Relaxed structures: CoSc on amorphous Al2O3

The learned potential PET-MAD made the oxide and the electrode by melting and quenching. DFT then relaxed the atoms toward forces of 0.1 eV/Å.

A periodic stack of oxide and electrode (Al58Co34O87Sc33), relaxed in r2SCAN:
212
Lattice="10.5 0 0 0 10.5 0 0 0 25.4671" pbc="T T T"
O 7.68 8.432 0.112
Al 10.096 3.333 0.389
O 7.095 5.811 0.698
Al 0.293 6.421 0.75
O 2.007 6.325 0.931
O 9.267 1.859 1.06
O 1.425 3.225 1.132
O 4.478 1.526 1.205
O 4.167 4.547 1.2
O 2.971 9.388 1.245
Al 7.431 1.684 1.259
O 6.622 3.323 1.333
O 10.045 4.93 1.357
O 6.698 0.061 1.461
Al 10.103 0.359 1.577
Al 4.958 10.193 1.625
Al 7.4 8.965 1.827
O 0.26 7.842 1.854
Al 4.991 3.115 1.958
O 5.635 8.444 1.952
Al 2.936 5.415 2.125
O 1.139 0.915 2.166
Al 2.062 8.069 2.158
Al 7.266 5.894 2.45
O 8.962 9.811 2.591
O 8.046 7.46 2.697
Al 1.558 2.686 2.864
O 3.294 7.004 2.902
Al 2.57 0.167 2.984
O 7.699 1.783 3.063
Al 9.835 4.662 3.113
O 8.103 4.553 3.221
Al 4.915 7.54 3.278
Al 9.672 7.827 3.278
O 4.322 10.353 3.279
O 5.79 6.001 3.387
O 2.439 4.33 3.47
O 1.74 9.215 3.572
O 0.022 3.156 3.672
O 5.458 3.315 3.667
O 10.241 6.148 3.866
O 2.503 1.662 3.992
Al 8.285 0.439 4.051
Al 7.338 3.169 4.114
O 9.999 0.495 4.653
Al 5.385 4.78 4.662
O 6.895 10.282 4.77
O 5.054 8.287 4.852
O 10.129 8.311 4.93
Al 5.186 10.105 4.858
Al 0.69 9.691 4.975
Al 10.156 2.188 5.172
O 8.424 2.374 5.338
Al 2.623 4.634 5.324
O 4.1 5.694 5.407
O 6.816 4.316 5.548
Al 10.456 6.614 5.619
Al 2.627 1.58 5.8
O 1.44 5.718 6.029
O 4.156 0.376 6.057
O 3.401 3.224 6.118
O 1.785 10.408 6.074
O 0.966 2.492 6.236
Al 4.768 7.2 6.219
O 8.967 6.268 6.468
Al 7.51 5.357 6.935
O 6.137 6.542 7.05
O 3.546 8.064 7.096
Sc 7.466 2.504 7.207
Al 3.069 9.844 7.265
Sc 2.153 6.713 7.931
Sc 3.943 3.12 8.183
Sc 0.524 3.034 8.252
Sc 9.565 7.109 8.379
Sc 9.032 10.252 8.547
Co 6.403 3.5 9.1
Co 8.503 4.467 9.144
Sc 5.902 6.063 9.109
Co 8.734 2.128 9.233
Co 1.225 9.199 9.155
Co 2.742 0.534 9.339
Sc 6.075 0.767 9.681
Co 2.162 4.699 9.699
Co 0.394 0.876 9.834
Sc 4.021 8.762 10.047
Co 0.001 5.494 10.168
Co 7.318 8.68 10.178
Co 2.254 2.523 10.35
Co 8.444 6.706 10.423
Co 1.569 7.256 10.389
Co 9.828 8.743 10.388
Co 3.683 6.251 10.531
Co 7.341 2.485 10.997
Sc 4.705 3.463 11.039
Co 4.011 0.705 11.241
Sc 10.265 3.004 11.305
Co 5.959 7.201 11.328
Sc 7.477 4.873 11.639
Sc 8.79 0.215 11.682
Sc 1.486 10.075 11.717
Sc 2.055 4.971 12.341
Co 4.829 5.523 12.455
Sc 10.39 7.175 12.463
Co 8.146 8.004 12.463
Co 5.933 1.45 12.559
Sc 6.111 9.459 12.704
Sc 3.444 7.683 12.939
Co 8.299 2.467 13.023
Sc 2.992 2.136 13.179
Co 3.682 10.158 13.219
Sc 9.482 4.547 14.04
Sc 6.425 6.572 14.093
Co 9.015 9.379 14.117
Co 3.987 4.27 14.164
Sc 6.383 3.423 14.341
Co 7.855 0.806 14.485
Sc 0.134 1.55 14.471
Co 1.631 3.951 14.688
Sc 1.113 8.815 14.805
Co 0.691 6.081 15.039
Co 2.635 0.372 15.108
Co 8.91 7.237 15.134
Co 4.776 8.484 15.136
Sc 5.34 0.523 15.266
Co 7.056 8.862 15.346
Co 8.648 2.734 15.644
Sc 3.242 6.189 15.597
Sc 3.232 2.61 16.371
Co 5.099 4.571 16.366
Co 8.627 5.232 16.423
Sc 8.677 0.288 16.703
Sc 0.363 3.984 16.956
Sc 6.403 6.722 16.963
Sc 3.354 9.236 17.026
Sc 10.372 7.319 17.321
Sc 6.792 3.224 17.525
Al 3.709 4.699 18.125
O 2.383 3.389 18.219
O 8.275 1.554 18.578
Al 8.831 4.806 18.746
O 10.265 3.503 19.147
O 6.517 6.904 19.061
O 9.28 8.193 19.089
O 3.73 8.823 19.062
O 1.239 7.121 19.188
O 6.541 9.675 19.319
O 7.239 4.151 19.383
Al 7.563 8.234 19.439
Al 4.799 10.146 19.614
Al 7.18 0.772 19.686
O 0.69 1.212 19.72
Al 1.672 2.812 19.719
Al 5.956 5.349 19.689
O 4.157 5.175 19.767
Al 9.565 1.874 19.916
O 5.598 1.434 19.992
Al 2.599 7.876 20.041
O 9.474 5.668 20.226
Al 10.298 7.224 20.176
O 8.538 0.482 20.809
O 2.79 1.77 20.773
O 1.71 4.268 20.886
O 1.661 9.154 20.885
Al 1.649 0.422 20.974
Al 10.433 4.409 21.062
O 7.728 8.23 21.239
Al 4.47 1.809 21.362
O 9.841 2.783 21.45
Al 3.291 5.017 21.431
O 3.158 6.909 21.428
O 4.324 10.293 21.36
O 6.216 5.64 21.504
O 4.54 3.591 21.71
O 0.104 7.301 21.948
Al 8.366 9.733 22.028
Al 6.624 7.213 22.148
Al 6.058 4.108 22.424
O 7.417 3.023 22.522
Al 0.942 8.835 22.519
O 0.903 0.191 22.574
O 9.864 4.85 22.74
O 5.237 8.145 22.732
Al 5.194 9.977 22.877
O 5.247 1.449 22.982
O 6.97 10.199 22.952
Al 9.203 3.157 23.108
Al 9.495 6.481 23.154
Al 3.696 7.196 23.202
O 9.555 9.096 23.16
O 3.321 5.41 23.303
Al 7.199 1.441 23.367
O 8.992 1.341 23.547
O 7.676 6.777 23.523
O 2.37 8.491 23.723
Al 0.139 0.836 24.053
O 5.868 4.416 24.169
O 0.453 2.694 24.334
O 3.652 3.008 24.634
O 4.497 10.243 24.622
Al 4.846 1.617 24.787
O 8.71 3.823 24.809
Al 4.224 4.878 24.762
O 4.819 6.743 24.793
O 10.061 7.077 24.763
Al 9.26 8.71 24.849
O 1.923 0.746 24.851
O 6.653 1.747 25.008
Al 6.581 7.068 25.02
Al 2.815 9.748 24.956
Al 2.071 2.476 25.122
Al 7.123 4.196 25.371
O 10.17 10.088 25.445

A periodic stack of oxide and electrode (Al58Co34O87Sc33), relaxed in r2SCAN:
212
Lattice="10.5 0 0 0 10.5 0 0 0 25.7311" pbc="T T T"
O 9.441 4.401 0.233
Al 3.284 6 0.156
O 6.728 5.904 0.443
O 6.665 3.435 0.465
O 3.946 4.255 0.54
Al 0.864 0.721 0.645
O 4.429 1.448 0.645
Al 6.181 1.772 0.651
O 2.149 9.986 0.849
Al 3.945 10.21 0.762
O 1.523 6.056 0.89
Al 3.256 2.735 1.025
Al 6.093 7.532 0.98
Al 1.553 7.983 0.987
Al 7.864 4.726 1.19
O 10.248 8.258 1.32
Al 0.08 5.193 1.379
O 4.458 6.795 1.41
O 5.33 9.44 1.554
O 0.246 1.322 2.207
O 9.162 6.048 2.16
O 6.663 1.256 2.272
O 8.485 9.79 2.425
O 6.993 7.728 2.465
O 0.701 4.125 2.599
O 2.373 7.978 2.601
Al 8.908 7.964 2.622
Al 6.7 9.912 2.622
O 2.918 2.482 2.725
O 7.825 4.098 2.878
Al 3.761 6.841 3.068
Al 9.623 0.4 3.29
Al 1.175 2.483 3.327
Al 7.091 2.575 3.404
O 3.248 5.229 3.572
Al 8.559 5.552 3.943
Al 1.425 8.539 3.975
O 8.532 1.639 4.141
Al 3.663 3.487 4.099
Al 1.282 5.145 4.059
O 0.025 9.589 4.067
O 5.544 3.014 4.217
O 8.592 7.392 4.256
Al 6.67 7.514 4.283
O 6.541 9.412 4.319
O 4.686 7.586 4.429
O 1.867 3.624 4.708
O 1.334 6.869 4.667
O 0.89 1.386 4.773
O 10.047 5.006 4.761
O 6.914 5.764 4.896
O 2.364 9.407 5.164
O 3.646 2.467 5.723
Al 3.803 8.53 5.78
Al 8.462 1.874 5.925
Al 0.677 10.337 5.902
Al 1.825 2.375 6.037
Al 5.374 2.499 5.979
Al 6.537 9.964 5.963
O 6.714 1.257 6.075
O 8.412 3.593 6.382
Al 1.245 7.218 6.422
Al 9.959 4.696 6.525
Al 7.123 5.073 6.574
O 0.132 8.6 6.561
O 4.954 9.571 6.6
O 9.543 0.767 6.767
O 7.783 9.056 6.755
O 0.57 3.326 6.911
O 2.897 7.54 6.943
O 5.924 3.783 7.017
O 8.636 6.046 6.985
O 1.653 0.913 7.169
Al 9.029 7.847 7.252
O 0.599 5.912 7.369
Sc 0.03 2.025 8.336
Co 5.117 4.846 8.536
Sc 8.404 10.227 8.474
Sc 4.911 10.148 8.651
Al 2.513 1.059 8.871
Sc 2.661 7.606 9.006
Sc 7.069 3.146 9.058
Sc 10.039 5.931 9.266
Sc 6.691 6.513 9.578
Co 8.879 8.176 9.725
Sc 2.364 4.306 9.948
Co 4.406 2.168 10.016
Co 6.699 0.823 10.075
Co 9.816 3.427 10.348
Co 4.746 8.397 10.386
Co 6.866 9.035 10.36
Co 8.992 1.36 10.526
Co 4.106 6.243 10.476
Co 2.788 9.872 10.452
Co 5.161 4.277 10.764
Sc 0.263 9.494 10.786
Co 8.117 4.708 11.025
Co 1.323 6.676 11.107
Sc 1.462 1.853 11.534
Co 6.498 2.484 11.604
Sc 4.598 0.325 11.838
Co 0.241 4.865 11.883
Co 2.954 8.048 11.89
Sc 8.967 6.997 11.994
Sc 7.835 10.158 12.338
Co 4.074 2.882 12.447
Sc 5.662 7.698 12.537
Sc 3.236 5.401 12.756
Sc 8.925 2.762 12.852
Sc 6.45 4.796 13.011
Co 10.161 0.473 13.105
Sc 1.95 9.931 13.518
Co 9.583 8.893 13.871
Co 9.051 5.047 13.995
Co 3.431 7.656 14.086
Sc 6.165 1.923 14.223
Sc 1.027 3.897 14.244
Sc 0.719 6.975 14.168
Co 3.009 1.816 14.258
Co 5.282 6.373 14.766
Sc 4.839 9.627 14.927
Co 0.508 1.538 15.008
Sc 7.827 7.189 14.973
Sc 4.247 3.946 15.336
Co 7.286 4.307 15.384
Co 9.129 2.849 15.544
Sc 8.369 0.016 15.572
Co 2.708 5.838 15.614
Co 0.41 9.793 15.584
Co 4.463 1.479 16.043
Co 2.081 8.288 15.964
Co 4.24 7.625 16.447
Co 6.344 8.45 16.693
Co 6.169 0.191 16.786
Co 0.766 6.027 16.829
Sc 2.345 0.464 16.87
Sc 9.005 4.934 17.079
Sc 1.63 3.656 17.228
Sc 6.024 5.866 17.232
Al 10.034 1.443 17.392
Sc 6.996 2.318 17.363
Sc 10.103 8.284 17.425
Sc 3.078 6.407 18.218
Al 4.69 9.314 18.211
O 0.925 2.029 18.543
O 3.096 10.036 18.506
O 7.54 5.504 18.734
Sc 7.338 9.7 18.926
O 8.642 8.058 18.998
O 2.246 4.702 19.142
O 4.831 5.098 19.083
Al 0.464 5.346 19.236
O 0.493 9.009 19.223
O 6.683 2.797 19.356
Al 2.157 9.187 19.666
Al 6.357 4.497 19.792
O 5.417 9.27 19.949
O 2.681 7.521 20.01
Al 8.116 6.613 20.093
Al 3.651 4.25 20.212
Al 1.019 2.515 20.258
Al 9.877 8.314 20.397
O 9.977 6.414 20.544
O 2.758 2.708 20.66
O 0.338 4.109 20.728
O 7.647 0.466 20.797
Al 6.364 1.962 20.902
O 7.159 5.442 21.126
O 2.703 10.085 21.112
O 5.167 3.561 21.234
O 0.132 1.334 21.336
O 8.211 8.101 21.309
Al 4.616 9.661 21.497
O 4.981 0.985 21.618
O 3.573 5.406 21.644
Al 2.855 6.983 21.657
O 0.123 9.14 21.775
O 7.708 2.738 21.885
Al 8.961 1.471 21.97
Al 3.635 2.038 22.027
Al 7.623 9.57 21.978
Al 0.184 5.247 22.094
Al 1.317 0.022 22.17
Al 7.548 4.414 22.487
O 1.262 6.689 22.497
O 3.824 8.212 22.494
O 6.103 9.442 22.8
Al 4.584 4.666 22.924
O 2.197 1.375 22.962
O 9.147 4.951 23.026
O 8.618 0.051 23.081
Al 0.461 8.152 23.204
O 3.698 3.204 23.429
O 0.948 4.098 23.631
O 6.244 4.431 23.645
O 1.638 9.422 23.647
O 9.346 2.312 23.904
Al 2.065 2.784 24.008
Al 3.193 8.726 24.065
Al 9.827 3.93 24.313
O 4.331 5.745 24.415
O 9.801 7.825 24.376
Al 6.21 9.682 24.543
Al 8.659 0.908 24.616
O 4.45 9.689 24.845
O 6.937 0.768 25.115
O 2.67 7.662 25.33
Al 5.613 4.729 25.355
O 7.279 8.606 25.547
O 9.831 0.04 25.607
Al 9.189 8.769 25.646
O 1.816 2.201 25.72

A periodic stack of oxide and electrode (Al58Co34O87Sc33), relaxed in r2SCAN:
212
Lattice="10.5 0 0 0 10.5 0 0 0 26.1249" pbc="T T T"
O 4.359 5.195 0.158
O 0.003 7.271 0.224
O 6.325 10.171 0.244
O 5.125 2.248 0.286
Al 6.127 8.474 0.285
O 7.24 3.992 0.417
Al 5.548 3.922 0.629
O 0.765 1.422 0.662
O 7.835 7.919 0.685
Al 1.036 3.21 0.821
Al 2.848 5.074 1.115
Al 6.168 1.081 1.179
O 4.837 8.015 1.307
O 0.889 9.258 1.536
Al 8.351 3.301 1.551
O 7.869 1.526 1.716
O 2.612 3.421 1.745
O 10.093 3.702 1.748
O 2.117 6.397 1.995
Al 1.18 0.354 2.118
Al 0.731 7.61 2.094
O 5.196 3.905 2.403
Al 8.128 7.515 2.38
O 5.183 1.216 2.67
O 9.661 6.666 2.725
O 2.725 0.876 2.824
Al 3.819 2.575 2.806
O 6.645 6.673 2.86
Al 5.027 7.508 2.907
Al 8.57 0.387 2.961
O 8.054 4.326 2.97
O 10.311 0.607 3.221
Al 6.415 4.913 3.226
O 8.015 9.101 3.228
Al 9.804 4.884 3.366
Al 4.162 0.08 3.538
O 4.168 6.206 3.696
O 1.084 4.862 3.881
Al 2.326 6.264 3.881
O 1.395 7.816 3.884
O 4.768 8.944 3.967
O 8.194 1.07 4.482
O 3.364 3.173 4.535
O 6.244 5 4.945
Al 1.684 3.659 5.048
Al 10.15 0.742 5.145
O 4.166 0.772 5.138
Al 8.085 8.78 5.089
O 9.243 4.67 5.204
O 9.69 9.368 5.243
O 0.365 2.449 5.261
Al 0.793 8.681 5.301
Al 4.639 5.669 5.58
O 2.836 5.884 5.608
O 1.363 10.375 5.58
Al 7.776 5.465 5.746
O 7.929 7.194 5.763
Al 5.132 8.87 5.764
Al 4.384 2.474 5.936
O 6.744 9.717 5.905
Al 7.411 0.965 6.039
O 6.18 2.249 6.191
Al 2.883 0.301 6.336
O 5.281 7.186 6.321
Al 9.981 3.549 6.468
O 0.864 7.523 6.601
O 9.082 0.957 6.724
O 1.176 4.324 6.674
O 3.7 9.292 6.672
O 4.675 4.208 6.866
Al 1.803 6.044 7.061
O 3.257 1.808 7.186
O 7.319 4.998 7.415
Al 6.288 3.404 7.621
Sc 6.779 7.014 7.952
Sc 3.435 8.283 8.418
Sc 0.188 8.004 8.503
Sc 9.625 1.255 8.627
Sc 1.085 3.902 8.862
Sc 4.188 5.028 8.972
Sc 3.782 1.621 9.222
Sc 8.377 4.289 9.267
Co 2.031 6.204 9.406
Co 6.819 2.107 9.581
Sc 6.602 9.739 9.623
Co 8.505 7.745 9.927
Co 1.542 10.237 9.885
Co 4.947 7.364 10.035
Co 10.107 6.082 10.135
Co 9.786 9.582 10.369
Co 3.92 9.877 10.388
Co 8.408 0.87 10.698
Co 1.323 1.847 10.672
Co 2.984 3.436 10.718
Sc 2.048 8.147 11.204
Co 5.589 0.735 11.337
Sc 5.623 3.538 11.274
Sc 6.806 6.452 11.423
Sc 1.493 5.024 11.631
Co 4.086 5.863 11.703
Sc 9.736 2.803 11.929
Co 9.008 5.147 11.913
Sc 3.095 0.864 12.353
Co 7.295 1.932 12.478
Sc 9.683 7.447 12.506
Sc 7.629 9.762 12.522
Sc 4.866 8.627 12.594
Sc 0.117 10.45 12.699
Sc 3.479 3.654 13.596
Co 5.173 5.771 13.829
Co 1.125 2.135 13.856
Co 7.078 7.208 13.916
Sc 7.605 4.22 13.99
Sc 2.77 6.99 14.045
Co 2.111 9.673 14.177
Co 8.715 1.29 14.266
Sc 0.35 4.875 14.331
Sc 5.729 1.351 14.571
Co 8.97 9.05 14.561
Co 0.556 8.158 14.731
Co 6.452 9.419 14.685
Co 9.003 6.561 14.996
Co 4.172 9.594 15.077
Co 3.126 1.135 15.282
Co 9.82 2.96 15.454
Co 5.256 3.81 15.473
Co 5.083 7.478 15.472
Co 2.066 3.103 15.767
Sc 0.455 0.499 15.895
Co 7.459 7.992 16.143
Co 8.053 10.451 16.071
Co 0.993 6.41 16.233
Sc 3.374 5.278 16.402
Co 9.191 4.879 16.549
Sc 6.649 5.657 16.539
Sc 2.492 8.42 16.762
Sc 7.803 2.39 16.918
Sc 9.639 8.071 17.178
Sc 5.767 9.534 17.223
Sc 4.389 2.276 17.343
Sc 0.607 3.607 17.832
Al 1.2 6.491 18.514
Al 8.335 4.486 18.681
O 8.445 2.742 18.953
O 2.361 8.009 19.008
O 5.145 9.817 19.181
O 0.529 2.071 19.334
O 10.346 7.583 19.287
O 5.254 2.171 19.473
O 0.956 4.988 19.466
Al 0.985 9.098 19.745
Al 3.733 8.959 19.88
O 2.468 10.298 19.882
Al 6.021 0.639 20.008
Al 9.379 1.603 19.951
O 10.141 10.263 20.083
O 7.991 5.377 20.233
O 7.779 0.591 20.331
Al 1.866 1.404 20.253
O 2.775 3.012 20.25
Al 9.053 6.848 20.346
Al 4.489 3.258 20.612
O 4.977 4.976 20.698
Al 1.81 4.421 20.843
O 8.087 8.14 20.896
Al 8.688 9.72 20.961
O 4.322 7.965 21.149
Al 6.65 5.034 21.344
O 2.487 5.982 21.41
O 9.607 2.418 21.642
O 1.159 8.615 21.608
O 5.494 0.538 21.7
O 10.073 6.3 21.689
Al 4.305 6.349 21.786
O 1.409 1.021 21.979
O 6.844 3.389 21.999
Al 1.188 6.94 22.115
O 4.369 2.989 22.383
O 6.245 6.365 22.427
O 1.585 3.77 22.521
Al 0.686 10.002 22.609
O 9.383 10.031 22.602
Al 5.832 1.979 22.807
Al 0.528 2.356 22.754
Al 8.378 2.954 22.804
Al 5.154 9.978 23.117
Al 3.192 3.815 23.447
Al 9.567 5.942 23.363
O 7.535 1.565 23.545
O 3.894 5.53 23.529
O 6.834 9.314 23.46
O 9 4.367 23.553
Al 6.893 7.525 23.56
O 3.921 8.932 23.67
O 0.739 6.47 23.792
Al 8.2 10.456 23.872
O 5.005 0.99 24.041
O 8.578 7.238 24.148
O 10.397 1.717 24.22
O 1.19 9.733 24.312
O 2.941 2.805 24.809
Al 4.274 6.488 25.004
O 5.823 7.351 24.993
Al 2.802 9.179 24.968
Al 0.273 0.444 25.348
Al 3.921 1.463 25.328
O 9.211 9.914 25.296
O 2.755 7.371 25.426
Al 1.234 6.442 25.458
Al 9.148 8.133 25.652
O 3.145 0.053 25.948
O 1.488 4.798 26.069

A periodic stack of oxide and electrode (Al58Co34O87Sc33), relaxed in r2SCAN:
212
Lattice="10.5 0 0 0 10.5 0 0 0 26.5981" pbc="T T T"
O 4.463 3.275 0.091
O 5.413 8.063 0.089
Al 9.184 5.869 0.289
O 7.66 9.991 0.321
O 4.773 0.389 0.424
Al 3.615 1.776 0.367
Al 1.987 6.22 0.475
O 7.975 7.102 0.497
Al 6.091 3.782 0.597
O 8.481 4.189 0.594
Al 3.99 9.12 0.634
O 9.735 1.305 0.758
O 6.955 2.235 0.787
Al 9.429 10.074 0.886
Al 6.441 0.561 0.993
O 0.245 5.836 1.107
O 0.944 9.946 1.097
O 2.909 7.619 1.175
Al 6.408 7.108 1.273
Al 1.057 1.486 1.38
O 5.683 5.392 1.401
Al 8.828 2.652 1.534
O 2.864 1.911 1.942
O 0.265 3.087 2.046
O 2.47 5.181 2.018
Al 0.784 4.743 2.461
Al 4.186 5.337 2.463
O 3.864 9.478 2.45
O 9.319 9.491 2.608
O 6.513 0.078 2.73
O 6.664 7.995 2.748
Al 3.089 7.93 2.9
Al 0.585 9.711 2.879
O 8.147 2.496 3.085
O 0.786 0.906 3.173
O 4.407 6.84 3.329
Al 3.547 2.457 3.478
O 4.57 3.974 3.5
O 1.454 8.328 3.552
Al 7.786 9.406 3.565
Al 4.951 10.169 3.649
O 4.837 1.379 4.024
Al 0.362 2.502 4.011
O 0.015 4.552 4.036
Al 6.924 1.748 4.066
O 2.124 3.054 4.321
Al 5.977 7.503 4.35
O 7.783 0.344 4.793
O 2.23 6.11 4.912
O 7.753 8.191 4.872
O 5.016 8.94 4.912
Al 5.355 4.329 5.125
Al 1.333 7.544 5.219
O 6.58 3.077 5.253
O 6.001 5.993 5.322
O 10.043 1.971 5.415
Al 2.366 4.462 5.449
Al 10.151 5.102 5.702
O 10.23 6.961 5.774
Al 8.971 0.793 6.052
O 3.94 4.12 6.14
O 2.018 8.891 6.096
Al 8.835 8.051 6.256
O 8.743 4.605 6.455
O 1.02 4.262 6.569
O 9.72 9.687 6.569
Al 7.569 3.421 6.732
Sc 3.96 8.656 7.054
O 7.97 1.741 7.224
Al 6.204 6.299 7.153
Al 1.104 9.881 7.296
O 1.417 1.187 7.406
O 7.698 7.357 7.417
O 6.363 4.496 7.581
Al 0.983 2.92 7.828
Sc 4.163 4.303 8.223
Sc 7.032 1.037 8.921
Co 4.535 6.87 8.952
Sc 2.796 1.08 9.061
Sc 6.725 8.231 9.063
Co 4.725 9.825 9.218
Sc 1.826 6.652 9.342
Co 2.414 9.119 9.323
Sc 6.692 4.991 9.761
Co 2.021 3.498 10.024
Sc 10.36 9.699 9.971
Co 4.962 2.774 10.243
Sc 9.754 3.56 10.332
Co 7.153 2.631 10.734
Sc 3.931 5.205 11.14
Sc 4.035 8.191 11.188
Co 7.506 9.209 11.289
Co 8.571 0.744 11.376
Co 1.321 5.18 11.417
Sc 5.499 0.489 11.454
Co 3.167 2.095 11.474
Sc 9.184 6.849 11.482
Co 2.354 10.151 11.524
Co 6.4 7.144 11.556
Co 1.264 7.928 11.697
Co 7.961 4.656 11.927
Sc 0.663 1.497 12.195
Co 10.078 9.44 12.241
Co 8.503 2.493 12.711
Sc 5.804 3.287 12.86
Co 3.694 0.642 13.4
Co 1.352 6.304 13.423
Co 8.237 8.586 13.353
Sc 2.564 3.704 13.462
Sc 9.981 4.466 13.456
Sc 5.838 9.19 13.843
Sc 7.047 6.232 13.888
Sc 1.34 9.494 14.21
Sc 3.725 6.818 14.285
Co 9.978 7.548 14.313
Sc 8.742 0.539 14.383
Co 0.389 2.252 14.586
Co 5.536 1.353 14.737
Co 4.724 3.448 15.218
Co 3.709 9.495 15.277
Co 1.24 4.69 15.424
Sc 7.444 3.333 15.643
Co 1.441 7.066 15.633
Sc 2.744 1.773 15.853
Sc 7.88 8.544 16.03
Co 5.658 5.534 16.055
Co 3.387 5.12 16.227
Co 5.476 7.8 16.221
Sc 9.562 5.857 16.319
Co 0.117 0.721 16.373
Co 10.215 3.164 16.514
Co 2.044 9.961 16.715
Sc 5.305 10.366 16.874
Sc 0.163 8.668 17.364
Sc 3.208 7.482 17.518
O 8.66 7.311 17.564
Co 1.963 3.719 17.745
Sc 8.661 1.23 17.855
Sc 4.65 3.736 17.901
Co 1.079 5.79 17.869
Sc 6.801 6.633 18.176
Sc 1.187 1.454 18.678
Al 9.983 4.115 18.749
Al 9.565 6.798 19.193
O 10.221 8.644 19.424
O 9.873 2.432 19.496
O 4.369 4.147 19.834
O 8.867 5.172 19.779
O 8.331 0.389 19.855
O 8.07 7.732 19.997
Al 1.886 5.629 20.056
O 6.336 5.932 20.076
Al 3.073 2.928 20.235
O 2.051 1.353 20.473
Al 8.672 9.319 20.544
O 3.336 6.556 20.647
Al 8.742 1.871 20.712
Al 0.797 8.56 20.802
Al 4.821 5.526 20.948
Al 7.475 4.78 21.012
O 7.571 3.054 21.06
O 0.73 6.79 21.147
O 2.355 9.21 21.066
O 2.179 4.121 21.301
Al 6.874 7.402 21.29
Al 3.143 0.427 21.524
O 4.155 2 21.461
Al 3.688 8.073 21.655
O 4.532 9.796 21.741
O 7.276 9.145 21.839
O 10.055 9.409 21.784
O 5.253 7.25 21.927
O 5.739 4.442 22.083
O 7.772 6.156 22.238
O 9.325 1.58 22.397
Al 5.289 2.81 22.505
O 9.892 4.673 22.733
Al 0.379 6.104 22.712
Al 5.985 10.001 22.665
Al 2.357 3.875 23.042
O 6.383 1.268 23.102
Al 9.96 3.045 23.224
O 2.901 0.516 23.421
O 2.967 8.015 23.392
O 1.858 5.527 23.468
Al 9.947 9.286 23.526
O 9.944 7.449 23.559
Al 8.086 1.181 23.656
O 1.135 2.657 23.685
O 3.954 3.488 23.798
Al 8.446 6.503 23.779
Al 3.501 9.52 24.127
O 5.279 9.294 24.201
O 8.462 10.04 24.246
Al 1.645 1.145 24.507
O 8.677 2.666 24.508
O 0.704 10.1 24.531
O 4.589 6.285 24.623
Al 2.744 6.596 24.559
O 7.325 7.611 24.617
Al 5.588 7.668 24.886
O 8.947 5.469 25.131
Al 4.417 4.517 25.237
Al 8.039 3.992 25.428
O 6.33 4.301 25.476
O 1.482 7.307 25.669
Al 8.111 8.74 25.748
O 2.946 9.453 25.81
O 2.861 5.235 25.883
Al 1.126 9.023 26.037
O 2.004 1.585 26.202
O 9.797 8.802 26.248
